Relaxed crystal structures

Sr2AgIn (Fm-3m), relaxed in r2SCAN:
{"group": "Fm-3m", "cell": {"a": 7.981}, "sites": [["Ag", "4a", 0, 0, 0], ["Sr", "8c", 0.25, 0.25, 0.25], ["In", "4b", 0.5, 0.5, 0.5]]}

Ac2AgCd (Fm-3m), relaxed in r2SCAN:
{"group": "Fm-3m", "cell": {"a": 8.036}, "sites": [["Ag", "4a", 0, 0, 0], ["Ac", "8c", 0.25, 0.25, 0.25], ["Cd", "4b", 0.5, 0.5, 0.5]]}

Ac2AgSn (Fm-3m), relaxed in r2SCAN:
{"group": "Fm-3m", "cell": {"a": 8.071}, "sites": [["Ag", "4a", 0, 0, 0], ["Ac", "8c", 0.25, 0.25, 0.25], ["Sn", "4b", 0.5, 0.5, 0.5]]}

Ac2MgAg (Fm-3m), relaxed in r2SCAN:
{"group": "Fm-3m", "cell": {"a": 8.097}, "sites": [["Ag", "4a", 0, 0, 0], ["Ac", "8c", 0.25, 0.25, 0.25], ["Mg", "4b", 0.5, 0.5, 0.5]]}

Ac2AgAl (Fm-3m), relaxed in r2SCAN:
{"group": "Fm-3m", "cell": {"a": 7.966}, "sites": [["Ag", "4a", 0, 0, 0], ["Ac", "8c", 0.25, 0.25, 0.25], ["Al", "4b", 0.5, 0.5, 0.5]]}

Ac2AgHg (Fm-3m), relaxed in r2SCAN:
{"group": "Fm-3m", "cell": {"a": 7.989}, "sites": [["Ag", "4a", 0, 0, 0], ["Ac", "8c", 0.25, 0.25, 0.25], ["Hg", "4b", 0.5, 0.5, 0.5]]}
